Relaxed point defects in In5P3Te3 (Cm)

Each is one defect in a periodic cell, named by the atoms that it adds and removes. Nearby atoms may have rearranged, and its site needn't be the most stable one. Unless it was free, the lattice is the bulk crystal's, which may come from another functional.

One interstitial P atom (In25P16Te15, charge -2, atomic moments summing to 0.5 μB), loosely relaxed in r2SCAN:
56
Lattice="-9.8201 0 6.9159 0 12.9 0 -8.6781 6.45 -7.0366" pbc="T T T"
Te -9.694 17.377 -6.319
Te -9.693 8.457 -6.241
In -6.573 6.503 -3.993
In -9.898 12.949 -3.826
In -13.516 10.536 -3.452
In -6.08 10.555 -3.454
In -13.486 15.173 -3.477
In -6.074 15.218 -3.472
In -9.771 17.046 -3.507
In -9.866 8.812 -3.434
P -7.352 4.388 -2.679
P -7.456 8.549 -2.652
P -11.067 10.93 -2.732
P -11.045 14.999 -2.684
P -14.758 17.238 -2.679
P -14.669 8.452 -2.55
P -3.661 10.801 -2.647
P -3.659 14.921 -2.649
Te -11.105 6.421 -2.488
Te -14.852 12.884 -2.504
Te -7.383 12.905 -2.451
Te -3.324 6.218 -1.889
In -18.441 10.97 -0.157
In -11.004 11.184 -0.17
In -3.736 1.909 -0.062
In -7.395 4.529 -0.076
In -7.519 8.392 -0.062
In -3.752 10.941 -0.058
In -11.126 14.992 -0.061
In -14.955 17.435 -0.058
In -14.728 8.098 0.153
P -16.653 6.337 0.362
Te -11.79 8.647 0.456
P -12.524 13.007 0.587
P -8.872 6.41 0.671
P -1.398 6.439 0.712
Te -4.755 8.397 0.749
Te -15.735 10.821 0.68
Te -8.263 11.037 0.706
P -5.137 12.887 0.717
Te -15.828 14.815 0.657
Te -8.361 14.876 0.725
Te -4.673 4.473 0.789
Te -12.187 4.577 0.796
P -13.951 6.865 2.614
In -12.406 12.864 3.099
In -8.707 6.414 3.189
In -4.982 12.874 3.24
In -12.305 8.732 3.276
In -8.489 10.561 3.482
In -8.354 2.203 3.557
In -12.113 4.072 3.604
P -9.846 8.522 4.203
P -9.654 4.259 4.302
Te -9.88 12.864 4.435
In -9.872 8.372 6.779

In in place of one Te atom (In26P15Te14, charge -2, atomic moments summing to 0.5 μB), loosely relaxed in r2SCAN:
55
Lattice="-9.8201 0 6.9159 0 12.9 0 -8.6781 6.45 -7.0366" pbc="T T T"
Te -9.692 8.428 -6.257
Te -9.694 17.382 -6.269
In -9.973 12.883 -3.832
In -6.015 6.431 -3.564
In -9.801 8.77 -3.456
In -13.494 10.589 -3.533
In -13.493 15.206 -3.489
In -9.794 17.026 -3.474
In -6.065 10.579 -3.399
In -6.065 15.197 -3.392
P -7.398 4.348 -2.667
P -7.396 8.53 -2.662
P -11.088 10.829 -2.675
P -11.069 14.96 -2.685
P -14.71 8.504 -2.649
P -3.633 10.828 -2.636
P -3.626 14.961 -2.641
P -14.713 17.291 -2.636
Te -14.804 12.897 -2.495
Te -7.432 12.889 -2.459
Te -11.077 6.443 -2.42
In -3.718 6.432 -1.929
In -3.744 1.92 -0.081
In -7.478 4.511 -0.1
In -7.484 8.387 -0.095
In -11.164 10.935 -0.057
In -3.75 10.994 -0.076
In -11.158 14.846 -0.069
In -14.831 8.337 -0.047
In -14.829 17.458 -0.028
Te -4.7 4.533 0.672
P -8.851 6.445 0.712
P -1.461 6.447 0.66
Te -4.72 8.413 0.724
Te -15.793 10.933 0.707
Te -8.403 10.954 0.737
P -12.549 12.895 0.658
Te -15.799 14.868 0.71
Te -8.396 14.85 0.732
Te -12.105 4.468 0.802
P -16.249 6.451 0.788
Te -12.122 8.425 0.822
P -5.139 12.909 0.763
In -8.676 6.445 3.232
In -12.4 12.891 3.172
In -4.916 12.896 3.273
In -8.439 2.26 3.539
In -8.441 10.625 3.54
In -12.269 4.312 3.713
In -12.28 8.571 3.735
P -9.714 4.313 4.29
P -9.72 8.576 4.289
Te -9.835 12.894 4.516
In -9.825 4.513 6.857
In -9.83 8.382 6.852
